Relaxed surfaces of GeAs (C2/m)

Miller indices refer to the conventional cell with roughly a = 22.2 Å, b = 3.8 Å, c = 8.4 Å, beta = 108.4°. A slab's termination, or an adsorbate's site, needn't be the most stable one. Unless it was free, the lattice is the bulk crystal's, which may come from another functional.

A (001) slab (12 As and 12 Ge atoms), relaxed in r2SCAN:
24
Lattice="3.7664 0 0 1.8832 10.995 0 0 0 26.7484" pbc="T T F"
As 3.766 7.472 6.948
As 1.884 4.038 7.61
As 1.883 10.927 7.65
Ge 1.883 6.424 8.113
Ge 3.766 9.501 8.315
Ge 3.766 3.623 9.137
Ge 3.766 1.252 9.748
Ge 1.883 6.364 10.565
Ge 3.766 9.447 10.768
As 3.766 4.94 11.239
As 1.883 0.837 11.277
As 1.883 8.395 11.93
As 3.766 9.9 14.819
As 3.767 2.36 15.51
As 1.884 6.463 15.471
Ge 1.883 8.848 15.98
Ge 1.883 0.937 16.183
Ge 3.767 6.048 17.001
Ge 3.766 3.677 17.611
Ge 1.883 8.794 18.433
Ge 1.883 0.876 18.635
As 1.883 3.263 19.138
As 3.766 7.368 19.099
As 1.883 10.823 19.801
